Relaxed structures: R-3m B13C2(01-12) on Cmce CoGe2(201)

3 cells of B13C2(01-12) on 2 of CoGe2(201), with [2-1-10] along [010]; the film is strained by −0.2% and −1.1% in the plane and +0.4% along its normal. The learned potential PET-MAD placed the film on the substrate, for up to three pairs of terminations. DFT then relaxed up to 6 Å on each side of the interface, with the rest of the substrate held and the rest of the film rigid, and the same atoms of each slab alone.

The interface (117 B, 18 C, 24 Co and 48 Ge atoms), relaxed in r2SCAN+rVV10:
207
Lattice="5.5821 0 0 0 15.5002 0 0 0 35.84" pbc="T T F"
Ge 1.524 4.345 6.966
Ge 4.315 12.095 6.966
Ge 1.392 0.558 7.236
Ge 4.188 0.599 7.193
Ge 1.397 8.349 7.193
Ge 4.183 8.308 7.236
Co 0.046 2.552 7.294
Co 2.838 10.303 7.294
Ge 4.478 4.684 7.442
Co 2.773 6.339 7.394
Ge 1.687 12.434 7.442
Co 5.564 14.089 7.394
Ge 0.822 6.121 8.758
Ge 3.613 13.871 8.758
Ge 1.428 2.552 9.179
Ge 4.181 2.551 9.151
Co 2.778 4.533 9.185
Ge 1.39 10.301 9.151
Ge 4.219 10.302 9.179
Co 5.569 12.283 9.185
Co 2.792 0.571 9.299
Co 0.001 8.321 9.299
Ge 3.664 6.81 9.505
Ge 0.873 14.56 9.505
Ge 4.705 0.32 10.768
Ge 1.915 8.07 10.768
Ge 1.37 4.576 11.118
Ge 4.173 4.565 11.111
Co 5.575 6.546 11.062
Ge 1.382 12.315 11.111
Ge 4.161 12.326 11.118
Co 2.784 14.296 11.062
Co 5.574 2.58 11.153
Co 2.783 10.331 11.153
Ge 1.907 1.076 11.479
Ge 4.698 8.827 11.479
Ge 3.713 2.318 12.743
Ge 0.846 10.073 12.736
Co 0.021 0.822 12.935
Co 2.761 8.597 13.037
Ge 1.369 14.289 13.009
Ge 4.169 14.339 13.015
Ge 1.425 6.552 13.094
Ge 4.206 6.598 13.063
Co 5.513 12.305 13.119
Co 2.842 4.554 13.219
Ge 0.916 3.149 13.36
Ge 3.626 10.805 13.43
Ge 1.637 0.944 14.666
Ge 4.828 4.398 14.679
Ge 1.804 12.131 14.66
Ge 4.434 0.644 15.034
Co 5.576 6.608 15.05
Co 5.526 10.583 15.015
Co 2.701 14.409 15.038
Co 3.099 2.784 15.055
Ge 1.411 8.598 15.084
Ge 4.165 8.552 15.065
Ge 4.471 12.802 15.245
Ge 2.058 4.976 15.517
Co 0.647 0.664 16.73
Ge 4.889 2.649 16.688
Ge 0.55 13.766 16.683
Ge 3.904 10.676 16.824
Co 0.193 4.944 16.901
Ge 3.679 6.219 16.894
Co 2.653 12.791 16.922
Ge 1.371 10.7 16.974
Ge 1.988 2.564 17.094
Co 2.901 8.432 17.183
Ge 0.761 7.261 17.267
Ge 2.786 15.221 17.287
B 5.149 3.64 18.502
B 5.232 13.861 18.543
B 5.287 8.58 18.555
B 4.309 5.159 18.741
B 4.414 10.132 18.724
B 0.482 15.39 18.725
B 4.314 15.352 18.742
B 0.46 5.122 18.836
B 0.537 10.121 18.777
C 2.414 13.166 18.931
C 2.358 2.912 18.998
C 2.42 8.003 19.044
B 3.706 3.635 19.471
B 3.795 8.668 19.514
B 3.772 13.826 19.501
B 1.08 13.885 19.521
B 1.016 3.588 19.55
B 1.096 8.691 19.622
B 2.415 12.035 19.826
B 5.179 0.906 19.899
B 2.388 1.753 19.877
B 2.42 6.837 19.885
B 5.242 11.184 19.916
B 5.16 2.616 19.982
B 5.179 6.063 20.011
B 5.228 12.894 20
B 5.217 7.747 20.091
B 3.777 10.238 20.391
B 1.062 15.434 20.405
B 3.751 15.406 20.424
B 1.04 5.086 20.479
B 3.719 5.112 20.455
B 1.087 10.236 20.455
C 2.412 0.68 20.838
C 2.433 11 20.835
C 2.379 5.829 20.901
B 0.49 3.562 21.247
B 4.255 3.573 21.212
B 0.542 13.905 21.226
B 4.311 13.882 21.23
B 0.529 8.736 21.288
B 4.293 8.732 21.266
B 5.197 15.449 21.437
B 5.171 5.111 21.477
B 5.205 10.282 21.453
B 2.396 1.392 22.298
B 2.397 6.566 22.321
B 2.409 11.725 22.289
B 1.482 2.93 22.515
B 3.291 2.932 22.504
B 1.5 8.102 22.538
B 3.304 8.103 22.521
B 1.503 13.268 22.51
B 3.307 13.264 22.512
C 5.19 0.701 22.852
C 5.188 5.873 22.872
C 5.19 11.039 22.859
B 0.962 1.426 23.323
B 3.837 1.418 23.326
B 0.962 6.593 23.323
B 3.837 6.585 23.326
B 0.962 11.76 23.323
B 3.837 11.751 23.326
B 2.406 3.901 23.722
B 2.406 9.067 23.722
B 2.406 14.234 23.722
B 2.39 0.468 23.847
B 5.203 4.771 23.78
B 2.39 5.635 23.847
B 5.203 9.938 23.78
B 2.39 10.802 23.847
B 5.203 15.105 23.78
B 0.96 2.95 24.25
B 0.96 8.117 24.25
B 0.96 13.284 24.25
B 3.834 2.938 24.252
B 3.834 8.105 24.252
B 3.834 13.272 24.252
C 5.188 3.667 24.703
C 5.188 8.834 24.703
C 5.188 14 24.703
B 1.49 1.439 25.059
B 3.304 1.434 25.06
B 1.49 6.606 25.059
B 3.304 6.6 25.06
B 1.49 11.772 25.059
B 3.304 11.767 25.06
B 2.397 2.978 25.262
B 2.397 8.145 25.262
B 2.397 13.311 25.262
B 5.185 4.412 26.108
B 5.185 9.579 26.108
B 5.185 14.746 26.108
B 0.496 0.81 26.33
B 4.297 0.808 26.331
B 0.496 5.976 26.33
B 4.297 5.975 26.331
B 0.496 11.143 26.33
B 4.297 11.142 26.331
C 2.395 3.773 26.641
C 2.395 8.939 26.641
C 2.395 14.106 26.641
B 1.059 4.45 27.091
B 3.729 4.452 27.087
B 1.059 9.617 27.091
B 3.729 9.619 27.087
B 1.059 14.784 27.091
B 3.729 14.785 27.087
B 5.185 1.777 27.566
B 5.185 3.443 27.614
B 5.185 6.944 27.566
B 5.185 8.61 27.614
B 5.185 12.111 27.566
B 5.185 13.776 27.614
B 2.395 2.799 27.702
B 2.395 7.965 27.702
B 2.395 13.132 27.702
B 1.067 0.823 28.08
B 3.721 0.824 28.074
B 1.067 5.99 28.08
B 3.721 5.991 28.074
B 1.067 11.156 28.08
B 3.721 11.157 28.074
C 2.395 1.529 28.304
C 2.395 6.695 28.304
C 2.395 11.862 28.304
B 0.413 4.513 28.698
B 4.374 4.514 28.695
B 0.413 9.68 28.698
B 4.374 9.68 28.695
B 0.413 14.847 28.698
B 4.374 14.847 28.695
B 5.184 0.733 28.945
B 5.184 5.9 28.945
B 5.184 11.067 28.945

The strained slab of R-3m B13C2(01-12) alone (117 B and 18 C atoms), relaxed in r2SCAN+rVV10:
135
Lattice="5.5821 0 0 0 15.5002 0 0 0 24" pbc="T T F"
B 5.144 3.666 6.813
B 5.144 8.833 6.813
B 5.144 14 6.813
B 0.363 5.05 7.027
B 4.342 5.049 7.028
B 0.363 10.216 7.027
B 4.342 10.216 7.028
B 0.363 15.383 7.027
B 4.342 15.383 7.029
C 2.353 2.84 7.434
C 2.353 8.006 7.434
C 2.353 13.174 7.434
B 1.022 3.566 7.691
B 3.685 3.566 7.692
B 1.022 8.732 7.691
B 3.685 8.732 7.693
B 1.022 13.899 7.691
B 3.685 13.899 7.692
B 2.355 1.477 7.926
B 2.356 6.642 7.924
B 2.355 11.81 7.925
B 5.144 0.949 8.164
B 5.144 2.616 8.202
B 5.144 6.115 8.164
B 5.144 7.783 8.202
B 5.144 11.282 8.164
B 5.144 12.949 8.202
B 1.026 5.146 8.639
B 3.68 5.146 8.64
B 1.026 10.313 8.639
B 3.68 10.312 8.64
B 1.026 15.48 8.639
B 3.68 15.479 8.64
C 2.353 0.666 9.14
C 2.353 5.832 9.14
C 2.353 10.999 9.14
B 0.467 3.588 9.445
B 4.242 3.587 9.447
B 0.467 8.755 9.445
B 4.242 8.754 9.447
B 0.467 13.922 9.445
B 4.242 13.92 9.447
B 5.145 5.157 9.661
B 5.145 10.324 9.661
B 5.145 15.491 9.661
B 2.353 1.42 10.534
B 2.353 6.587 10.534
B 2.353 11.754 10.534
B 1.444 2.965 10.726
B 3.265 2.961 10.728
B 1.444 8.132 10.726
B 3.265 8.128 10.728
B 1.444 13.299 10.726
B 3.265 13.295 10.728
C 5.145 0.73 11.07
C 5.145 5.897 11.07
C 5.145 11.063 11.07
B 3.79 1.449 11.542
B 0.915 1.457 11.539
B 0.915 6.624 11.539
B 3.79 6.615 11.542
B 0.915 11.791 11.539
B 3.79 11.782 11.542
B 2.359 3.932 11.938
B 2.359 9.098 11.938
B 2.359 14.265 11.938
B 5.156 4.802 11.996
B 5.156 9.969 11.996
B 5.156 15.136 11.996
B 2.344 0.499 12.063
B 2.344 5.666 12.063
B 2.344 10.833 12.063
B 0.914 2.981 12.466
B 3.788 2.969 12.468
B 0.914 8.148 12.466
B 3.788 8.136 12.468
B 0.914 13.315 12.466
B 3.788 13.303 12.468
C 5.141 3.698 12.919
C 5.141 8.865 12.919
C 5.141 14.031 12.919
B 1.443 1.47 13.275
B 3.257 1.464 13.276
B 1.443 6.637 13.275
B 3.257 6.631 13.276
B 1.443 11.803 13.275
B 3.257 11.798 13.276
B 2.35 3.009 13.478
B 2.35 8.176 13.478
B 2.35 13.342 13.478
B 5.139 4.443 14.325
B 5.139 9.61 14.325
B 5.139 14.777 14.325
B 0.449 0.841 14.546
B 4.25 0.839 14.547
B 0.449 6.007 14.546
B 4.25 6.006 14.547
B 0.449 11.174 14.546
B 4.25 11.173 14.547
C 2.348 3.804 14.857
C 2.348 8.97 14.857
C 2.348 14.137 14.857
B 1.013 4.481 15.307
B 3.683 4.483 15.303
B 1.013 9.648 15.307
B 3.683 9.65 15.303
B 1.013 14.815 15.307
B 3.683 14.816 15.303
B 5.139 1.808 15.782
B 5.139 3.474 15.83
B 5.139 6.975 15.782
B 5.139 8.641 15.83
B 5.139 12.142 15.782
B 5.139 13.807 15.83
B 2.349 2.83 15.918
B 2.349 7.996 15.918
B 2.349 13.163 15.918
B 1.021 0.854 16.296
B 3.675 0.855 16.29
B 1.021 6.021 16.296
B 3.675 6.022 16.29
B 1.021 11.187 16.296
B 3.675 11.188 16.29
C 2.349 1.56 16.52
C 2.349 6.726 16.52
C 2.349 11.893 16.52
B 0.367 4.544 16.914
B 4.327 4.545 16.911
B 0.367 9.711 16.914
B 4.327 9.711 16.911
B 0.367 14.878 16.914
B 4.327 14.878 16.911
B 5.138 0.764 17.161
B 5.138 5.931 17.161
B 5.138 11.098 17.161

The interface (117 B, 18 C, 24 Co and 48 Ge atoms), relaxed in r2SCAN+rVV10:
207
Lattice="5.5821 0 0 0 15.5002 0 0 0 35.84" pbc="T T F"
Ge 1.524 4.345 6.856
Ge 4.315 12.095 6.856
Ge 1.392 0.558 7.125
Ge 4.188 0.599 7.082
Ge 1.397 8.349 7.082
Ge 4.183 8.308 7.125
Co 0.046 2.552 7.183
Co 2.838 10.303 7.183
Ge 4.478 4.684 7.331
Co 2.773 6.339 7.283
Ge 1.687 12.434 7.331
Co 5.564 14.089 7.283
Ge 0.822 6.121 8.647
Ge 3.613 13.871 8.647
Ge 4.181 2.551 9.04
Ge 1.39 10.301 9.04
Ge 1.428 2.552 9.069
Co 2.778 4.533 9.075
Ge 4.219 10.302 9.069
Co 5.569 12.283 9.075
Co 2.792 0.571 9.188
Co 0.001 8.321 9.188
Ge 3.664 6.81 9.394
Ge 0.873 14.56 9.394
Ge 4.705 0.32 10.657
Ge 1.915 8.07 10.657
Co 5.574 2.58 11.042
Ge 1.37 4.576 11.007
Ge 4.173 4.565 11
Co 5.575 6.546 10.951
Co 2.783 10.331 11.042
Ge 1.382 12.315 11
Ge 4.161 12.326 11.007
Co 2.784 14.296 10.951
Ge 1.907 1.076 11.368
Ge 4.698 8.827 11.368
Ge 3.712 2.293 12.498
Ge 0.888 10.08 12.685
Co 0.016 0.739 12.852
Ge 1.445 6.645 12.85
Ge 4.189 6.636 12.905
Co 2.821 8.66 12.932
Co 2.775 4.679 13.035
Ge 1.436 14.235 12.976
Ge 4.198 14.214 13.033
Co 0.046 12.279 13.054
Ge 0.827 3.132 13.194
Ge 3.69 10.892 13.47
Ge 4.693 4.436 14.403
Co 2.754 2.753 14.543
Ge 1.419 0.799 14.74
Ge 1.877 12.176 14.744
Ge 4.261 0.748 14.85
Co 0.086 6.592 14.773
Ge 4.21 8.539 14.946
Ge 1.461 8.559 14.958
Co 0.02 10.638 15.052
Ge 1.923 5.221 15.288
Co 2.973 14.277 15.307
Ge 4.695 12.735 16.03
Ge 1.41 2.922 16.338
Ge 4.029 2.88 16.373
Co 5.418 4.722 16.764
Ge 1.326 14.769 16.799
Co 5.543 1.22 16.879
Ge 5.51 6.997 17.002
Co 2.932 8.247 17.029
Ge 1.462 10.332 17.012
Ge 4.119 10.347 17.036
Ge 3.248 5.732 17.295
Co 2.737 12.31 17.508
Ge 3.646 15.437 17.599
B 0.928 8.418 18.221
B 0.716 13.387 18.221
B 0.838 2.947 18.288
B 4.782 2.903 18.292
B 4.642 8.476 18.256
B 4.616 13.504 18.28
B 5.546 15.09 18.406
B 0.021 9.878 18.518
B 0.035 4.616 18.613
B 2.834 0.992 19.302
B 2.805 6.181 19.261
B 2.755 11.373 19.331
B 1.943 2.52 19.498
B 3.689 2.524 19.519
B 1.898 7.721 19.458
B 3.674 7.741 19.483
B 1.821 12.841 19.479
B 3.623 12.862 19.483
C 0.022 0.286 19.831
C 0 5.447 19.881
C 5.556 10.671 19.86
B 1.38 1.007 20.279
B 4.247 1.01 20.328
B 1.377 6.19 20.256
B 4.215 6.205 20.276
B 1.33 11.355 20.326
B 4.19 11.357 20.306
B 2.805 3.501 20.718
B 2.778 8.674 20.711
B 2.744 13.847 20.698
B 2.797 0.042 20.793
B 2.797 5.216 20.766
B 5.566 9.571 20.799
B 2.765 10.371 20.774
B 0 14.708 20.787
B 0.006 4.382 20.863
B 1.375 2.516 21.213
B 4.229 2.52 21.234
B 1.352 7.698 21.201
B 4.219 7.709 21.214
B 1.318 12.863 21.229
B 4.194 12.864 21.222
C 5.58 8.42 21.643
C 0.012 3.216 21.667
C 5.545 13.574 21.651
B 1.891 1.014 22.022
B 3.693 1.013 22.033
B 1.882 6.188 22.001
B 3.692 6.19 22.009
B 3.673 11.345 22.015
B 1.866 11.353 22.021
B 2.794 2.556 22.238
B 2.783 7.737 22.226
B 2.761 12.912 22.221
B 5.573 3.991 23.067
B 5.573 9.158 23.067
B 5.573 14.324 23.067
B 0.887 0.391 23.299
B 4.674 0.37 23.301
B 4.674 5.537 23.301
B 0.887 5.557 23.299
B 0.887 10.724 23.299
B 4.674 10.704 23.301
C 2.779 3.333 23.64
C 2.779 8.5 23.64
C 2.779 13.667 23.64
B 1.425 4.04 24.102
B 4.133 4.049 24.099
B 1.425 9.207 24.102
B 4.133 9.216 24.099
B 1.425 14.374 24.102
B 4.133 14.382 24.099
B 5.577 1.357 24.498
B 5.577 6.523 24.498
B 5.577 11.69 24.498
B 2.792 2.227 24.556
B 5.561 3.091 24.623
B 2.792 7.394 24.556
B 5.561 8.258 24.623
B 2.792 12.561 24.556
B 5.561 13.424 24.623
B 1.417 0.389 25.018
B 4.145 0.389 25.019
B 1.417 5.556 25.018
B 4.145 5.556 25.019
B 1.417 10.722 25.018
B 4.145 10.723 25.019
C 2.781 1.089 25.436
C 2.781 6.256 25.436
C 2.781 11.423 25.436
B 0.879 4.058 25.821
B 4.682 4.062 25.824
B 0.879 9.225 25.821
B 4.682 9.228 25.824
B 0.879 14.392 25.821
B 4.682 14.395 25.824
B 5.572 0.423 26.078
B 5.572 5.59 26.078
B 5.572 10.757 26.078
B 2.777 1.922 26.793
B 2.777 7.089 26.793
B 2.777 12.256 26.793
B 1.898 3.414 27.04
B 3.66 3.416 27.038
B 1.898 8.581 27.04
B 3.66 8.582 27.038
B 1.898 13.748 27.04
B 3.66 13.749 27.038
C 5.568 1.187 27.53
C 5.568 6.354 27.53
C 5.568 11.521 27.53
B 1.369 1.891 27.834
B 4.184 1.889 27.835
B 1.369 7.058 27.834
B 4.184 7.055 27.835
B 1.369 12.224 27.834
B 4.184 12.222 27.835
B 2.776 0.925 28.21
B 2.776 6.091 28.21
B 2.776 11.258 28.21
B 2.779 4.404 28.29
B 2.779 9.57 28.29
B 2.779 14.737 28.29
B 5.564 0.109 28.519
B 5.564 5.276 28.519
B 5.564 10.442 28.519
B 4.198 3.445 28.711
B 1.361 3.451 28.715
B 1.361 8.617 28.715
B 4.198 8.612 28.711
B 1.361 13.784 28.715
B 4.198 13.779 28.711
C 5.568 3.94 29.098
C 5.568 9.107 29.098
C 5.568 14.273 29.098

The strained slab of R-3m B13C2(01-12) alone (117 B and 18 C atoms), relaxed in r2SCAN+rVV10:
135
Lattice="5.5821 0 0 0 15.5002 0 0 0 24" pbc="T T F"
B 4.682 3.331 6.593
B 0.821 8.503 6.598
B 4.689 13.674 6.604
B 0.564 2.982 6.892
B 5.158 4.766 6.933
B 4.939 8.153 6.895
B 0.349 9.943 6.93
B 0.571 13.321 6.897
B 5.159 15.115 6.931
B 2.761 1.156 7.741
B 3.636 2.601 7.726
B 2.745 6.322 7.74
B 1.867 7.766 7.724
B 2.765 11.489 7.741
B 3.643 12.931 7.726
B 1.877 2.591 7.753
B 3.626 7.758 7.753
B 1.885 12.927 7.754
C 5.559 0.44 8.068
C 5.552 5.605 8.066
C 5.539 10.773 8.067
B 1.308 1.076 8.588
B 4.202 1.091 8.583
B 5.552 4.162 8.589
B 1.301 6.247 8.577
B 4.196 6.252 8.592
B 5.54 9.321 8.578
B 1.313 11.421 8.591
B 4.208 11.412 8.581
B 5.55 14.488 8.578
B 2.745 3.552 8.977
B 2.759 8.718 8.976
B 2.754 13.885 8.978
B 2.757 0.085 9.056
B 2.744 5.252 9.056
B 2.762 10.418 9.056
B 1.316 2.578 9.509
B 4.188 2.595 9.48
B 4.19 7.748 9.513
B 1.318 7.758 9.475
B 1.32 12.918 9.512
B 4.192 12.922 9.478
C 5.546 3.34 9.836
C 5.543 8.508 9.834
C 5.548 13.675 9.834
B 1.845 1.066 10.291
B 3.665 1.069 10.288
B 1.839 6.24 10.284
B 3.659 6.228 10.294
B 1.85 11.398 10.292
B 3.67 11.404 10.287
B 2.756 2.604 10.479
B 2.748 7.77 10.479
B 2.761 12.937 10.479
B 5.546 4.035 11.296
B 5.546 9.201 11.296
B 5.546 14.368 11.296
B 0.859 0.435 11.527
B 4.646 0.414 11.529
B 0.859 5.601 11.527
B 4.646 5.581 11.529
B 4.646 10.748 11.529
B 0.859 10.768 11.527
C 2.752 3.377 11.869
C 2.752 8.544 11.869
C 2.752 13.711 11.869
B 1.398 4.084 12.331
B 4.105 4.093 12.327
B 1.398 9.251 12.331
B 4.105 9.26 12.327
B 1.398 14.418 12.331
B 4.105 14.426 12.327
B 5.549 1.4 12.726
B 5.549 6.567 12.726
B 5.549 11.734 12.726
B 2.764 2.271 12.785
B 2.764 7.438 12.785
B 2.764 12.605 12.785
B 5.534 3.135 12.851
B 5.534 8.301 12.851
B 5.534 13.468 12.851
B 1.39 0.433 13.246
B 4.117 0.433 13.247
B 1.39 5.599 13.246
B 4.117 5.6 13.247
B 1.39 10.766 13.246
B 4.117 10.767 13.247
C 2.753 1.133 13.664
C 2.753 6.3 13.664
C 2.753 11.467 13.664
B 0.851 4.102 14.05
B 0.851 9.269 14.05
B 0.851 14.435 14.05
B 4.654 4.105 14.052
B 4.654 9.272 14.052
B 4.654 14.439 14.052
B 5.544 0.467 14.306
B 5.544 5.634 14.306
B 5.544 10.8 14.306
B 2.749 1.966 15.021
B 2.749 7.133 15.021
B 2.749 12.3 15.021
B 1.87 3.458 15.269
B 3.633 3.459 15.267
B 1.87 8.625 15.269
B 3.633 8.626 15.267
B 1.87 13.792 15.269
B 3.633 13.793 15.267
C 5.541 1.231 15.759
C 5.541 6.398 15.759
C 5.541 11.565 15.759
B 1.341 1.935 16.062
B 4.156 1.933 16.064
B 1.341 7.102 16.062
B 4.156 7.099 16.064
B 1.341 12.268 16.062
B 4.156 12.266 16.064
B 2.749 0.968 16.438
B 2.749 6.135 16.438
B 2.749 11.302 16.438
B 2.751 4.447 16.518
B 2.751 9.614 16.518
B 2.751 14.781 16.518
B 5.536 0.153 16.748
B 5.536 5.319 16.748
B 5.536 10.486 16.748
B 1.333 3.495 16.943
B 4.17 3.489 16.94
B 1.333 8.661 16.943
B 4.17 8.656 16.94
B 1.333 13.828 16.943
B 4.17 13.822 16.94
C 5.54 3.984 17.327
C 5.54 9.151 17.327
C 5.54 14.317 17.327

The interface (117 B, 18 C, 24 Co and 48 Ge atoms), relaxed in r2SCAN+rVV10:
207
Lattice="5.5821 0 0 0 15.5002 0 0 0 35.84" pbc="T T F"
Ge 1.524 4.345 6.876
Ge 4.315 12.095 6.876
Ge 1.392 0.558 7.145
Ge 4.188 0.599 7.102
Ge 1.397 8.349 7.102
Ge 4.183 8.308 7.145
Co 0.046 2.552 7.203
Co 2.838 10.303 7.203
Co 2.773 6.339 7.303
Co 5.564 14.089 7.303
Ge 4.478 4.684 7.351
Ge 1.687 12.434 7.351
Ge 0.822 6.121 8.667
Ge 3.613 13.871 8.667
Ge 1.428 2.552 9.089
Ge 4.181 2.551 9.06
Co 2.778 4.533 9.095
Ge 1.39 10.301 9.06
Ge 4.219 10.302 9.089
Co 5.569 12.283 9.095
Co 2.792 0.571 9.208
Co 0.001 8.321 9.208
Ge 3.664 6.81 9.414
Ge 0.873 14.56 9.414
Ge 4.705 0.32 10.677
Ge 1.915 8.07 10.677
Ge 1.37 4.576 11.027
Ge 4.173 4.565 11.02
Co 5.575 6.546 10.972
Ge 1.382 12.315 11.02
Ge 4.161 12.326 11.027
Co 2.784 14.296 10.972
Co 5.574 2.58 11.062
Co 2.783 10.331 11.062
Ge 1.907 1.076 11.388
Ge 4.698 8.827 11.388
Ge 0.859 10.111 12.647
Ge 3.668 2.337 12.678
Co 5.579 0.847 12.899
Ge 4.135 6.513 12.896
Co 2.761 8.604 12.947
Ge 4.19 14.336 12.867
Co 2.716 4.565 13.028
Ge 1.355 6.583 13.011
Co 0.012 12.313 13.04
Ge 1.413 14.311 12.962
Ge 3.567 10.911 13.306
Ge 0.82 3.104 13.399
Ge 4.577 4.444 14.587
Ge 4.41 8.616 14.553
Ge 1.53 0.832 14.796
Ge 1.916 12.086 14.843
Ge 4.345 0.599 14.908
Co 2.779 14.325 14.926
Co 2.741 2.974 14.969
Ge 1.471 8.664 14.992
Co 5.537 10.65 15.035
Ge 4.709 12.904 15.024
Co 5.431 6.612 15.057
Ge 1.814 5.164 15.395
Ge 3.505 6.745 16.47
Ge 4.24 2.311 16.662
Ge 3.817 10.307 16.663
Ge 1.238 2.852 16.794
Co 3.422 12.705 16.808
Co 0.639 0.706 17.01
Ge 0.763 7.06 17.136
Ge 0.807 10.606 17.196
Co 2.227 8.793 17.401
Ge 1.967 14.3 17.365
Ge 5.125 14.166 17.47
Co 0.85 4.749 17.955
C 3.61 1.238 18.252
C 3.617 11.429 18.338
C 3.636 6.317 18.383
B 2.213 0.543 18.567
B 4.937 0.484 18.663
B 2.313 10.696 18.72
B 3.371 7.812 18.787
B 4.946 10.785 18.84
B 3.685 12.84 18.831
B 2.316 5.688 18.892
B 4.912 5.686 18.926
B 0.793 1.429 19.1
B 0.904 8.223 19.079
B 0.818 13.376 19.133
B 3.608 2.281 19.232
B 0.82 3.131 19.219
B 0.842 11.689 19.194
B 0.81 6.534 19.321
B 2.334 9.17 19.576
B 4.98 9.258 19.648
B 4.938 14.432 19.631
B 2.273 14.46 19.586
B 2.243 4.146 19.685
B 5.016 4.134 19.672
C 3.622 3.455 20.031
C 3.592 13.701 20.035
C 3.694 8.506 20.085
B 1.722 0.468 20.335
B 5.504 0.455 20.368
B 1.781 10.699 20.387
B 1.741 5.615 20.537
B 5.507 5.602 20.543
B 5.574 10.729 20.455
B 0.864 9.132 20.594
B 0.825 14.382 20.583
B 0.837 4.044 20.708
B 3.618 12.942 21.446
B 3.624 2.627 21.473
B 3.656 7.766 21.475
B 2.717 1.074 21.651
B 4.528 1.075 21.663
B 2.744 6.249 21.731
B 4.526 6.244 21.741
B 2.738 11.39 21.672
B 4.543 11.402 21.685
C 0.85 8.452 22.029
C 0.845 13.646 22.009
C 0.838 3.27 22.068
B 2.202 2.57 22.502
B 5.054 2.575 22.499
B 2.206 7.744 22.502
B 5.067 7.751 22.517
B 2.199 12.904 22.483
B 5.062 12.922 22.48
B 3.628 0.114 22.891
B 0.855 4.403 22.949
B 3.631 5.271 22.933
B 0.855 9.57 22.949
B 3.632 10.443 22.902
B 0.855 14.736 22.949
B 3.625 3.539 23.015
B 3.625 8.706 23.015
B 3.625 13.873 23.015
B 2.195 1.057 23.418
B 5.069 1.069 23.421
B 2.195 6.224 23.418
B 5.069 6.236 23.421
B 2.195 11.391 23.418
B 5.069 11.403 23.421
C 0.84 0.341 23.871
C 0.84 5.508 23.871
C 0.84 10.674 23.871
B 2.739 2.568 24.219
B 4.532 2.555 24.22
B 2.739 7.735 24.219
B 4.532 7.722 24.22
B 2.739 12.902 24.219
B 4.532 12.889 24.22
B 3.627 1.008 24.451
B 3.627 6.175 24.451
B 3.627 11.341 24.451
B 0.839 4.751 25.261
B 0.839 9.918 25.261
B 0.839 15.085 25.261
B 1.743 3.205 25.456
B 5.521 3.205 25.452
B 1.743 8.372 25.456
B 5.521 8.372 25.452
B 1.743 13.538 25.456
B 5.521 13.538 25.452
C 3.63 0.291 25.899
C 3.63 5.458 25.899
C 3.63 10.625 25.899
B 2.273 4.707 26.226
B 4.989 4.709 26.227
B 2.273 9.873 26.226
B 4.989 9.876 26.227
B 2.273 15.04 26.226
B 4.989 15.043 26.227
B 0.839 2.222 26.699
B 0.839 7.389 26.699
B 0.839 12.556 26.699
B 0.833 0.521 26.758
B 0.833 5.688 26.758
B 0.833 10.855 26.758
B 3.68 1.085 27.165
B 2.275 3.202 27.153
B 4.982 3.225 27.151
B 3.68 6.251 27.165
B 2.275 8.369 27.153
B 4.982 8.391 27.151
B 3.68 11.418 27.165
B 2.275 13.536 27.153
B 4.982 13.558 27.151
C 3.62 2.585 27.649
C 3.62 7.752 27.649
C 3.62 12.918 27.649
B 0.829 3.264 28.04
B 1.705 4.715 27.978
B 5.538 4.715 28
B 0.829 8.431 28.04
B 1.705 9.881 27.978
B 5.538 9.882 28
B 0.829 13.598 28.04
B 1.705 15.048 27.978
B 5.538 15.049 28
B 3.962 1.757 28.796
B 3.007 5.164 28.818
B 3.962 6.924 28.796
B 3.007 10.33 28.818
B 3.962 12.091 28.796
B 3.007 15.497 28.818
B 4.484 0.317 29.059
B 4.484 5.484 29.059
B 4.484 10.651 29.059
